Relaxed structures from a DFT study of As on C's site at the Lomer edge dislocation in C (Fd-3m)

They can include metastable forms and reference structures, such as a clean host or a free molecule. Learned potentials proposed many of the starting structures, and made any amorphous part.

The defect in the perfect supercell (AsC575, charge -1), relaxed in r2SCAN:
576
Lattice="13.0796 -12.3316 0 13.0796 12.3316 0 0 0 10.0687" pbc="T T T"
C 14.531 -10.278 0.001
C 14.528 -8.737 0.002
C 11.624 -8.219 -0.001
C 15.979 -8.226 0.005
C 11.623 -6.679 0.001
C 15.973 -6.685 0.008
C 13.074 -6.166 0.003
C 17.419 -6.175 0.012
C 8.718 -4.624 0
C 13.071 -4.625 0.004
C 17.393 -4.626 0.027
C 10.17 -4.111 0.001
C 14.52 -4.112 0.006
C 18.829 -4.118 0.028
C 5.814 -2.569 -0.001
C 10.171 -2.57 0.002
C 14.525 -2.57 0.004
C 18.875 -2.559 0
C 23.255 -2.566 0.002
C 7.267 -2.056 0.001
C 11.624 -2.058 0.002
C 15.978 -2.054 0.003
C 20.331 -1.997 0.014
C 2.907 -0.515 -0.001
C 7.267 -0.516 0.002
C 11.626 -0.517 0.002
C 15.982 -0.512 0.001
C 20.331 -0.474 0.011
C 4.36 -0.002 0.001
C 8.72 -0.003 0.002
C 13.079 -0.003 0.001
C 17.434 0.005 -0.001
C 4.358 1.537 0.002
C 8.721 1.537 0.003
C 13.081 1.538 0.001
C 5.812 2.05 0.004
C 10.177 2.047 0.002
C 14.534 2.054 0
C 5.808 3.589 0.006
C 10.18 3.585 0.005
C 14.536 3.594 -0.001
C 7.264 4.1 0.007
C 11.633 4.101 0.002
C 7.258 5.638 0.016
C 11.638 5.641 0.003
C 8.746 6.114 0.039
C 13.089 6.16 0
C 13.091 7.703 -0.001
C 10.223 8.205 0.035
C 8.827 7.616 0.175
C 12.352 -10.276 1.257
C 12.35 -8.735 1.259
C 16.708 -8.739 1.263
C 9.445 -8.218 1.257
C 13.802 -8.222 1.261
C 9.444 -6.678 1.258
C 13.799 -6.681 1.263
C 18.156 -6.686 1.268
C 6.54 -6.164 1.256
C 10.896 -6.165 1.259
C 15.248 -6.169 1.266
C 6.54 -4.623 1.257
C 10.895 -4.625 1.26
C 15.241 -4.625 1.27
C 19.61 -4.637 1.271
C 7.992 -4.11 1.258
C 12.347 -4.112 1.262
C 16.686 -4.112 1.273
C 21.084 -4.125 1.31
C 3.636 -2.569 1.257
C 7.993 -2.57 1.259
C 12.349 -2.571 1.261
C 16.702 -2.568 1.263
C 21.077 -2.566 1.257
C 5.088 -2.056 1.258
C 9.445 -2.057 1.26
C 13.801 -2.056 1.261
C 18.157 -2.05 1.261
C 22.529 -2.052 1.257
C 0.729 -0.514 1.256
C 5.087 -0.516 1.259
C 9.446 -0.517 1.261
C 13.804 -0.515 1.26
C 18.16 -0.507 1.259
C 22.526 -0.508 1.255
C 2.181 -0.001 1.258
C 6.54 -0.003 1.261
C 10.9 -0.005 1.26
C 15.257 0 1.259
C 19.611 0.021 1.263
C 23.98 0.002 1.255
C 2.179 1.54 1.259
C 6.539 1.537 1.262
C 10.903 1.534 1.261
C 15.259 1.541 1.258
C 23.979 1.544 1.256
C 19.614 1.554 1.26
C 7.994 2.048 1.263
C 12.356 2.049 1.26
C 3.631 2.052 1.261
C 16.711 2.057 1.258
C 21.07 2.063 1.257
C 7.995 3.586 1.266
C 12.359 3.589 1.26
C 16.713 3.598 1.257
C 21.071 3.602 1.257
C 5.082 4.105 1.264
C 9.457 4.085 1.273
C 13.811 4.106 1.259
C 18.166 4.114 1.256
C 9.463 5.609 1.281
C 13.814 5.648 1.258
C 18.167 5.654 1.256
C 10.917 6.149 1.267
C 6.534 6.155 1.27
C 15.265 6.164 1.256
C 10.939 7.698 1.276
C 15.267 7.706 1.256
C 12.376 8.216 1.266
C 16.717 8.221 1.256
C 12.36 9.761 1.257
C 13.811 10.276 1.255
C 13.079 -10.79 2.516
C 14.532 -10.277 2.518
C 10.171 -8.733 2.515
C 14.53 -8.736 2.519
C 11.623 -8.22 2.517
C 15.982 -8.223 2.521
C 7.266 -6.676 2.515
C 11.622 -6.68 2.518
C 15.979 -6.682 2.523
C 8.718 -6.164 2.516
C 13.073 -6.167 2.52
C 17.432 -6.169 2.524
C 8.718 -4.624 2.517
C 13.071 -4.625 2.522
C 17.429 -4.627 2.524
C 5.815 -4.11 2.515
C 10.169 -4.111 2.518
C 14.521 -4.112 2.523
C 18.887 -4.114 2.524
C 5.814 -2.569 2.517
C 10.171 -2.571 2.519
C 14.526 -2.57 2.521
C 18.89 -2.569 2.517
C 23.258 -2.57 2.515
C 2.91 -2.055 2.515
C 7.266 -2.057 2.518
C 11.624 -2.058 2.519
C 15.98 -2.054 2.52
C 20.344 -2.053 2.515
C 2.908 -0.514 2.516
C 7.266 -0.516 2.519
C 11.626 -0.518 2.519
C 15.982 -0.513 2.518
C 20.343 -0.507 2.514
C 24.708 -0.513 2.513
C 0.002 0 2.514
C 4.361 -0.002 2.518
C 8.72 -0.004 2.519
C 13.079 -0.003 2.519
C 17.435 0.003 2.518
C 21.798 0.004 2.513
C 4.359 1.539 2.519
C 8.722 1.535 2.521
C 13.082 1.537 2.518
C 17.437 1.545 2.517
C 21.798 1.546 2.514
C 10.178 2.043 2.522
C 5.812 2.051 2.521
C 14.534 2.053 2.517
C 18.889 2.064 2.516
C 23.251 2.058 2.514
C 5.812 3.592 2.522
C 10.181 3.578 2.525
C 14.537 3.594 2.517
C 18.891 3.603 2.516
C 7.267 4.102 2.523
C 11.634 4.099 2.522
C 15.988 4.111 2.515
C 20.345 4.115 2.515
C 7.267 5.642 2.526
C 11.639 5.64 2.521
C 15.991 5.652 2.515
C 8.726 6.149 2.53
C 13.091 6.16 2.518
C 17.442 6.168 2.514
C 8.725 7.697 2.546
C 13.098 7.705 2.518
C 17.444 7.708 2.514
C 10.186 8.217 2.523
C 14.545 8.22 2.516
C 14.539 9.762 2.514
C 11.632 10.276 2.513
C 12.352 -10.276 3.774
C 12.35 -8.735 3.775
C 16.71 -8.737 3.779
C 9.444 -8.218 3.773
C 13.803 -8.222 3.777
C 9.444 -6.678 3.775
C 13.801 -6.681 3.779
C 18.163 -6.683 3.781
C 6.54 -6.163 3.773
C 10.895 -6.166 3.776
C 15.253 -6.168 3.78
C 6.54 -4.623 3.775
C 10.895 -4.625 3.777
C 15.251 -4.626 3.78
C 19.618 -4.628 3.78
C 7.992 -4.11 3.776
C 12.346 -4.112 3.778
C 16.706 -4.112 3.78
C 21.078 -4.115 3.776
C 3.637 -2.569 3.774
C 7.992 -2.57 3.777
C 12.349 -2.571 3.778
C 16.708 -2.569 3.778
C 21.075 -2.568 3.772
C 5.088 -2.055 3.775
C 9.445 -2.058 3.777
C 13.802 -2.056 3.778
C 18.163 -2.054 3.776
C 22.529 -2.054 3.77
C 0.729 -0.514 3.773
C 5.087 -0.515 3.776
C 9.447 -0.518 3.778
C 13.804 -0.516 3.777
C 18.163 -0.511 3.774
C 22.527 -0.511 3.77
C 2.181 0 3.775
C 6.54 -0.002 3.777
C 10.901 -0.007 3.778
C 15.257 0 3.776
C 19.617 0.005 3.771
C 23.98 0.002 3.771
C 2.179 1.541 3.776
C 6.54 1.538 3.779
C 10.904 1.53 3.778
C 15.259 1.541 3.776
C 19.617 1.548 3.772
C 23.979 1.543 3.772
C 7.995 2.049 3.779
C 12.357 2.048 3.778
C 3.632 2.054 3.777
C 16.711 2.057 3.774
C 21.071 2.061 3.771
C 7.996 3.588 3.781
C 12.36 3.588 3.777
C 16.714 3.599 3.773
C 21.071 3.601 3.772
C 5.085 4.107 3.78
C 9.453 4.096 3.78
C 13.812 4.106 3.775
C 18.166 4.116 3.772
C 9.455 5.638 3.778
C 13.817 5.648 3.774
C 18.167 5.655 3.773
C 6.539 6.161 3.781
C 10.91 6.158 3.776
C 15.268 6.165 3.772
C 10.915 7.704 3.773
C 15.271 7.707 3.772
C 12.368 8.219 3.771
C 16.719 8.222 3.773
C 12.361 9.762 3.771
C 13.812 10.276 3.772
C 13.079 -10.789 5.032
C 14.532 -10.277 5.034
C 10.171 -8.732 5.032
C 14.53 -8.736 5.035
C 11.623 -8.22 5.033
C 15.983 -8.223 5.037
C 7.265 -6.676 5.032
C 11.622 -6.679 5.035
C 15.981 -6.682 5.037
C 8.718 -6.164 5.033
C 13.074 -6.167 5.035
C 17.435 -6.168 5.038
C 8.718 -4.624 5.034
C 13.072 -4.625 5.035
C 17.431 -4.626 5.037
C 5.815 -4.11 5.034
C 10.17 -4.111 5.035
C 14.523 -4.112 5.035
C 18.889 -4.111 5.037
C 5.814 -2.569 5.034
C 10.171 -2.571 5.036
C 14.527 -2.57 5.035
C 18.891 -2.568 5.035
C 23.262 -2.567 5.026
C 2.91 -2.055 5.032
C 7.266 -2.056 5.035
C 11.624 -2.058 5.036
C 15.98 -2.054 5.035
C 20.346 -2.05 5.027
C 2.908 -0.514 5.033
C 7.267 -0.516 5.036
C 11.626 -0.518 5.037
C 15.982 -0.513 5.034
C 20.344 -0.505 5.027
C 24.708 -0.512 5.029
C 0.002 0.001 5.031
C 4.361 -0.001 5.035
C 8.72 -0.004 5.037
C 13.079 -0.003 5.036
C 17.435 0.003 5.032
C 21.798 0.006 5.027
C 4.36 1.54 5.036
C 8.722 1.535 5.037
C 13.082 1.537 5.036
C 17.437 1.546 5.031
C 21.797 1.548 5.028
C 10.178 2.044 5.035
C 5.813 2.052 5.037
C 14.534 2.053 5.034
C 18.889 2.065 5.028
C 23.252 2.059 5.03
C 5.813 3.593 5.038
C 10.181 3.58 5.033
C 14.537 3.595 5.033
C 18.891 3.604 5.029
C 7.268 4.104 5.038
C 11.635 4.101 5.033
C 15.989 4.111 5.032
C 20.344 4.116 5.03
C 7.269 5.645 5.037
C 11.642 5.643 5.03
C 15.991 5.652 5.032
C 8.728 6.154 5.028
C 13.093 6.161 5.029
C 17.442 6.168 5.032
C 8.73 7.704 5.005
C 13.1 7.705 5.026
C 17.443 7.708 5.032
C 10.19 8.22 5.021
C 14.546 8.22 5.028
C 14.539 9.762 5.03
C 11.633 10.278 5.028
C 21.089 -4.118 6.241
C 12.352 -10.275 6.29
C 12.351 -8.734 6.292
C 16.71 -8.738 6.295
C 9.445 -8.217 6.29
C 13.803 -8.222 6.293
C 9.444 -6.678 6.292
C 13.8 -6.681 6.294
C 18.16 -6.684 6.297
C 6.54 -6.164 6.291
C 10.896 -6.165 6.293
C 15.251 -6.168 6.294
C 6.54 -4.623 6.292
C 10.896 -4.625 6.293
C 15.244 -4.625 6.291
C 19.617 -4.631 6.296
C 7.992 -4.11 6.293
C 12.348 -4.112 6.294
C 16.689 -4.111 6.289
C 3.636 -2.569 6.291
C 7.993 -2.57 6.294
C 12.35 -2.571 6.295
C 16.703 -2.567 6.293
C 21.08 -2.558 6.281
C 5.088 -2.056 6.292
C 9.445 -2.057 6.294
C 13.802 -2.056 6.295
C 18.157 -2.051 6.291
C 22.533 -2.048 6.281
C 0.73 -0.513 6.289
C 5.087 -0.515 6.293
C 9.447 -0.517 6.295
C 13.804 -0.516 6.295
C 18.16 -0.506 6.289
C 22.527 -0.504 6.283
C 2.182 0 6.291
C 6.54 -0.002 6.294
C 10.9 -0.005 6.295
C 15.257 0 6.293
C 19.611 0.024 6.279
C 23.981 0.005 6.287
C 2.18 1.541 6.293
C 6.54 1.538 6.295
C 10.903 1.534 6.295
C 15.259 1.541 6.292
C 23.979 1.546 6.288
C 19.613 1.557 6.282
C 7.995 2.05 6.296
C 12.356 2.05 6.294
C 3.632 2.053 6.294
C 16.712 2.058 6.29
C 21.07 2.066 6.286
C 7.996 3.589 6.295
C 12.359 3.591 6.293
C 16.713 3.599 6.29
C 21.071 3.603 6.288
C 5.084 4.107 6.297
C 9.458 4.09 6.286
C 13.812 4.107 6.291
C 18.166 4.115 6.289
C 9.468 5.617 6.275
C 13.815 5.649 6.29
C 18.167 5.655 6.29
C 6.537 6.16 6.295
C 10.921 6.154 6.283
C 15.266 6.165 6.29
C 10.946 7.705 6.269
C 15.267 7.707 6.29
C 12.38 8.218 6.278
C 16.717 8.221 6.291
C 12.363 9.763 6.285
C 13.812 10.277 6.289
C 8.842 7.635 7.374
C 13.08 -10.789 7.549
C 10.172 -8.73 7.549
C 7.266 -6.677 7.55
C 17.396 -4.625 7.541
C 18.831 -4.118 7.538
C 23.262 -2.559 7.535
C 2.909 -2.056 7.55
C 20.33 -1.996 7.524
C 20.331 -0.472 7.525
C 24.71 -0.508 7.545
C 0.003 0.002 7.547
C 17.434 0.006 7.548
C 21.8 0.021 7.539
C 17.436 1.547 7.548
C 21.798 1.555 7.543
C 18.889 2.066 7.546
C 23.253 2.063 7.547
C 18.891 3.603 7.547
C 15.988 4.111 7.549
C 20.344 4.115 7.548
C 7.263 5.648 7.55
C 11.64 5.644 7.548
C 15.99 5.652 7.549
C 8.751 6.122 7.516
C 13.09 6.162 7.548
C 17.441 6.167 7.549
C 13.092 7.704 7.546
C 17.442 7.708 7.55
C 10.23 8.213 7.512
C 14.541 8.22 7.549
C 14.537 9.762 7.548
C 11.634 10.28 7.544
C 14.531 -10.278 7.551
C 14.529 -8.737 7.552
C 11.625 -8.219 7.55
C 15.98 -8.226 7.554
C 11.623 -6.679 7.551
C 15.974 -6.684 7.553
C 8.718 -6.164 7.55
C 13.075 -6.166 7.553
C 17.422 -6.174 7.553
C 8.718 -4.624 7.551
C 13.073 -4.625 7.553
C 5.814 -4.11 7.55
C 10.171 -4.111 7.552
C 14.522 -4.111 7.554
C 5.814 -2.569 7.551
C 10.171 -2.571 7.553
C 14.526 -2.57 7.554
C 18.876 -2.558 7.552
C 7.267 -2.056 7.552
C 11.624 -2.058 7.554
C 15.978 -2.054 7.553
C 2.908 -0.515 7.55
C 7.267 -0.516 7.553
C 11.626 -0.517 7.554
C 15.982 -0.512 7.551
C 4.36 -0.002 7.552
C 8.72 -0.003 7.554
C 13.079 -0.003 7.553
C 4.359 1.539 7.553
C 8.721 1.537 7.555
C 13.081 1.538 7.553
C 10.177 2.048 7.554
C 5.813 2.051 7.554
C 14.534 2.054 7.551
C 5.809 3.591 7.555
C 10.18 3.587 7.552
C 14.536 3.595 7.55
C 7.267 4.105 7.555
C 11.634 4.103 7.551
C 12.355 -10.271 8.808
C 12.352 -8.732 8.809
C 16.703 -8.746 8.813
C 9.445 -8.218 8.808
C 13.803 -8.221 8.811
C 9.445 -6.678 8.809
C 13.8 -6.68 8.812
C 18.135 -6.712 8.819
C 6.54 -6.164 8.808
C 10.897 -6.165 8.81
C 15.25 -6.168 8.814
C 19.57 -6.208 8.818
C 19.401 -4.696 8.824
C 6.54 -4.623 8.809
C 10.896 -4.625 8.811
C 15.244 -4.625 8.815
C 7.993 -4.11 8.81
C 12.347 -4.111 8.812
C 16.688 -4.11 8.816
As 21.069 -4.11 8.809
C 3.635 -2.569 8.809
C 7.993 -2.57 8.811
C 12.349 -2.571 8.812
C 16.7 -2.567 8.813
C 21.066 -2.342 8.797
C 5.088 -2.056 8.809
C 9.445 -2.057 8.812
C 13.801 -2.056 8.813
C 18.152 -2.047 8.81
C 22.548 -1.997 8.803
C 0.728 -0.515 8.807
C 5.087 -0.515 8.81
C 9.447 -0.517 8.812
C 13.804 -0.515 8.812
C 18.158 -0.504 8.807
C 22.544 -0.476 8.802
C 2.18 -0.002 8.809
C 6.54 -0.002 8.812
C 10.9 -0.004 8.812
C 15.257 0.001 8.81
C 19.609 0.021 8.805
C 23.989 0.019 8.805
C 2.177 1.538 8.81
C 6.54 1.538 8.813
C 10.902 1.535 8.812
C 15.259 1.541 8.809
C 19.614 1.555 8.805
C 23.984 1.553 8.806
C 3.629 2.049 8.812
C 7.994 2.051 8.814
C 12.356 2.05 8.811
C 16.711 2.058 8.808
C 21.07 2.064 8.805
C 7.995 3.593 8.814
C 12.359 3.591 8.81
C 16.713 3.598 8.808
C 21.071 3.602 8.807
C 5.071 4.093 8.816
C 9.454 4.099 8.812
C 13.811 4.107 8.809
C 18.165 4.114 8.807
C 9.465 5.638 8.811
C 13.813 5.648 8.809
C 18.167 5.654 8.808
C 10.914 6.155 8.81
C 15.264 6.164 8.808
C 10.919 7.694 8.808
C 15.265 7.706 8.808
C 12.365 8.217 8.808
C 16.716 8.221 8.808
C 12.356 9.761 8.806
C 13.809 10.275 8.807
C 13.079 -10.789 10.067
C 10.172 -8.731 10.067
C 7.266 -6.677 10.067
C 8.718 -6.164 10.067
C 5.815 -4.11 10.067
C 2.909 -2.056 10.066
C 24.708 -0.51 10.065
C 0.002 0 10.066
C 21.799 0.018 10.067
C 17.436 1.546 10.067
C 21.798 1.553 10.066
C 18.889 2.064 10.067
C 23.253 2.062 10.066
C 18.891 3.602 10.066
C 15.988 4.111 10.067
C 20.345 4.114 10.066
C 15.99 5.652 10.067
C 17.442 6.167 10.066
C 17.442 7.708 10.066
C 14.54 8.219 10.066
C 14.537 9.761 10.066
C 11.631 10.277 10.065
